Relaxed structures: LaAlTe3

Films of LaAlTe3 with (100) faces were cut to different thicknesses. Each has the bulk's composition, and bare surfaces. Indices refer to the conventional cell of the ordered crystal (I-4m2). The in-plane lattice was held at the bulk's, and all atoms relaxed.

The (100) surface of LaAlTe3 (I-4m2), 4.4 Å film, relaxed in PBEsol (VASP):
10
Lattice="4.3911 0 0 0 18.7217 0 0 0 15.1972" pbc="T T F"
Te 0 16.753 5.904
Te 0 6.266 6.042
Al 2.196 17.629 7.246
La 2.196 4.619 7.477
Te 2.196 1.537 7.617
Te 0 10.898 7.58
La 0 13.98 7.721
Al 0 8.268 7.952
Te 2.196 15.627 9.155
Te 2.196 7.393 9.293

The (100) surface of LaAlTe3 (I-4m2), 6.6 Å film, relaxed in PBEsol (VASP):
15
Lattice="4.3911 0 0 0 18.7217 0 0 0 17.3944" pbc="T T F"
Te 0 17.265 5.221
Te 0 11.403 6.284
La 0 14.381 6.563
Al 2.196 17.16 6.816
Te 0 4.044 7.317
Te 2.196 0.179 8.697
La 2.196 5.821 8.697
Te 2.196 8.866 8.697
Al 0 10.487 8.697
Te 2.196 14.637 8.697
Te 0 4.044 10.077
Al 2.196 17.16 10.579
La 0 14.381 10.831
Te 0 11.403 11.11
Te 0 17.265 12.174

The (100) surface of LaAlTe3 (I-4m2), 8.8 Å film, relaxed in PBEsol (VASP):
20
Lattice="4.3911 0 0 0 18.7217 0 0 0 19.5916" pbc="T T F"
Te 0 4.689 4.458
Te 2.196 8.95 5.825
La 2.196 5.797 6.098
Te 0 12.552 6.293
Al 0 10.055 6.908
Te 0 16.094 7.842
Te 0 5.241 8.589
La 0 13.038 9.197
Al 2.196 16.686 9.244
Te 0 9.867 9.569
Te 2.196 0.507 10.023
Al 0 7.325 10.348
La 2.196 3.677 10.395
Te 2.196 14.602 11.003
Te 2.196 6.733 11.749
Al 2.196 0.694 12.684
Te 2.196 3.191 13.298
La 0 15.158 13.493
Te 0 18.311 13.767
Te 2.196 14.05 15.133
